Relaxed structures: Fd-3m PrMg2(100) on Fm-3m SrSe(100)

1 cell of PrMg2(100) on 2 of SrSe(100), with [01-1] along [001]; the film is strained by +1.7% and +1.7% in the plane and −1.1% along its normal. The learned potential PET-MAD placed the film on the substrate, for up to three pairs of terminations. DFT then relaxed up to 6 Å on each side of the interface, with the rest of the substrate held and the rest of the film rigid, and the same atoms of each slab alone.

The interface (12 Mg, 6 Pr, 12 Se and 12 Sr atoms), relaxed in r2SCAN+rVV10:
42
Lattice="4.4203 4.4203 0 -4.4203 4.4203 0 0 0 44.8" pbc="T T F"
Se 0.001 0.004 7.239
Se 0.001 4.425 7.239
Sr -2.209 2.214 7.32
Sr 2.212 2.214 7.32
Sr 0.005 0.005 10.358
Se -2.21 2.214 10.383
Se 2.211 2.214 10.383
Sr 0.005 4.425 10.358
Se 0 0 13.494
Sr -2.21 2.21 13.494
Sr 2.21 2.21 13.494
Se 0 4.42 13.494
Sr 0 0 16.619
Se -2.21 2.21 16.619
Se 2.21 2.21 16.619
Sr 0 4.42 16.619
Se 0.03 4.397 19.749
Sr -2.18 6.608 19.676
Se 0.003 0.004 19.77
Sr -2.206 2.213 19.764
Se -2.136 6.571 22.677
Sr -0.017 0.031 22.945
Sr 0.118 4.316 22.862
Se -2.22 2.235 22.952
Mg -1.614 6.059 25.157
Pr -2.622 2.648 25.969
Mg 0.596 1.605 27.044
Mg 2.852 3.854 27.042
Pr -0.482 4.934 28.029
Mg -1.571 1.605 29.187
Mg -3.776 3.812 29.193
Pr 1.736 2.721 30.304
Mg -1.569 3.814 31.334
Mg 0.642 6.025 31.334
Pr -0.471 0.507 32.399
Mg 0.647 3.807 33.486
Mg -1.568 6.023 33.478
Pr -2.689 2.719 34.614
Mg 0.648 1.587 35.673
Mg 2.864 3.8 35.675
Pr -0.462 4.908 36.573
Mg -3.548 3.576 37.579

The strained slab of Fd-3m PrMg2(100) alone (12 Mg and 6 Pr atoms), relaxed in r2SCAN+rVV10:
18
Lattice="4.4203 4.4203 0 -4.4203 4.4203 0 0 0 25.6" pbc="T T F"
Mg -1.222 5.697 6.571
Pr -2.67 2.722 7.649
Mg 0.67 1.61 8.442
Mg 2.863 3.803 8.443
Pr -0.45 4.923 9.57
Mg -1.546 1.601 10.648
Mg -3.766 3.821 10.668
Pr 1.755 2.721 11.742
Mg -1.543 3.81 12.802
Mg 0.668 6.021 12.801
Pr -0.445 0.503 13.867
Mg -1.542 6.019 14.945
Mg 0.673 3.802 14.954
Pr -2.663 2.715 16.081
Mg 0.674 1.582 17.141
Mg 2.89 3.795 17.142
Pr -0.436 4.904 18.041
Mg -3.522 3.572 19.046

The interface (12 Mg, 6 Pr, 12 Se and 12 Sr atoms), relaxed in r2SCAN+rVV10:
42
Lattice="4.4203 4.4203 0 -4.4203 4.4203 0 0 0 43.2" pbc="T T F"
Se 0.001 0.004 6.855
Sr -2.209 2.214 6.937
Sr 2.212 2.214 6.937
Se 0.001 4.425 6.855
Sr 0.005 0.005 9.975
Se -2.21 2.214 10
Se 2.211 2.214 10
Sr 0.005 4.425 9.975
Se 0 0 13.11
Sr -2.21 2.21 13.11
Sr 2.21 2.21 13.11
Se 0 4.42 13.11
Sr 0 0 16.236
Se -2.21 2.21 16.236
Se 2.21 2.21 16.236
Sr 0 4.42 16.236
Se 0.001 8.834 19.265
Se 0.002 4.414 19.443
Sr -2.209 6.624 19.352
Sr 2.212 6.624 19.373
Sr 0.002 8.829 22.207
Se -2.205 6.616 22.515
Se 2.214 6.618 22.562
Sr 0.005 4.406 22.794
Mg -3.275 5.525 25.092
Mg -1.116 7.684 25.092
Pr 2.224 6.605 25.693
Mg 1.079 3.33 26.992
Mg -1.044 5.452 26.987
Pr 0.018 8.811 28.006
Mg -1.089 3.284 29.095
Mg 1.124 5.497 29.095
Pr -2.192 6.6 30.189
Mg 3.333 5.495 31.262
Mg 1.123 7.704 31.261
Pr 0.016 4.39 32.352
Mg -3.299 5.49 33.409
Mg -1.089 7.7 33.404
Pr 2.22 6.597 34.552
Mg 1.105 3.291 35.593
Mg -1.083 5.481 35.596
Pr 0.011 8.796 36.356

The strained slab of Fd-3m PrMg2(100) alone (12 Mg and 6 Pr atoms), relaxed in r2SCAN+rVV10:
18
Lattice="4.4203 4.4203 0 -4.4203 4.4203 0 0 0 25.6" pbc="T T F"
Mg -3.317 5.458 7.093
Mg -1.063 7.712 7.093
Pr 2.229 6.586 8.171
Mg 1.11 3.285 9.123
Mg -1.073 5.467 9.125
Pr 0.018 8.798 10.122
Mg -1.086 3.271 11.272
Mg 1.125 5.482 11.271
Pr -2.19 6.588 12.341
Mg 3.335 5.482 13.414
Mg 1.125 7.691 13.412
Pr 0.017 4.378 14.503
Mg -3.297 5.478 15.561
Mg -1.087 7.688 15.556
Pr 2.221 6.585 16.704
Mg 1.107 3.279 17.745
Mg -1.081 5.469 17.748
Pr 0.013 8.783 18.508

The interface (12 Mg, 6 Pr, 12 Se and 12 Sr atoms), relaxed in r2SCAN+rVV10:
42
Lattice="4.4203 4.4203 0 -4.4203 4.4203 0 0 0 43.2" pbc="T T F"
Se 0.001 0.004 6.655
Sr -2.209 2.214 6.736
Sr 2.212 2.214 6.736
Se 0.001 4.425 6.655
Sr 0.005 0.005 9.774
Se -2.21 2.214 9.799
Se 2.211 2.214 9.799
Sr 0.005 4.425 9.774
Se 0 0 12.91
Sr -2.21 2.21 12.91
Sr 2.21 2.21 12.91
Se 0 4.42 12.91
Sr 0 0 16.035
Se -2.21 2.21 16.035
Se 2.21 2.21 16.035
Sr 0 4.42 16.035
Sr -2.198 2.219 19.125
Se -4.413 4.425 19.147
Se 0.013 4.431 19.181
Sr -2.203 6.635 19.174
Sr -4.409 4.426 22.235
Se -2.184 2.231 22.253
Sr 0.03 4.447 22.332
Se -2.204 6.634 22.257
Pr -2.089 2.315 25.196
Mg -3.124 5.698 25.745
Mg -0.941 7.882 25.86
Pr 0.158 4.562 27.056
Mg -0.912 1.246 28.123
Mg -3.159 3.493 28.122
Pr -2.045 6.785 29.009
Mg -0.93 3.475 30.227
Mg 1.282 5.687 30.226
Pr -4.245 4.583 31.304
Mg 1.28 3.474 32.369
Mg -0.929 5.687 32.373
Pr -2.04 2.372 33.572
Mg -3.127 5.7 34.524
Mg -0.947 7.881 34.524
Pr 0.171 4.583 35.527
Mg -0.944 1.279 36.555
Mg -3.128 3.466 36.55

The strained slab of Fd-3m PrMg2(100) alone (12 Mg and 6 Pr atoms), relaxed in r2SCAN+rVV10:
18
Lattice="4.4203 4.4203 0 -4.4203 4.4203 0 0 0 25.6" pbc="T T F"
Pr -1.94 2.462 7.123
Mg -3.02 5.804 7.853
Mg -0.862 7.961 7.854
Pr 0.271 4.673 8.954
Mg -0.839 1.362 10.034
Mg -3.041 3.565 10.035
Pr -1.94 6.883 11.078
Mg -0.833 3.568 12.181
Mg 1.378 5.779 12.181
Pr -4.148 4.675 13.258
Mg 1.377 3.566 14.324
Mg -0.832 5.779 14.328
Pr -1.943 2.464 15.527
Mg -3.031 5.792 16.479
Mg -0.851 7.973 16.479
Pr 0.267 4.675 17.482
Mg -0.848 1.371 18.51
Mg -3.032 3.558 18.505
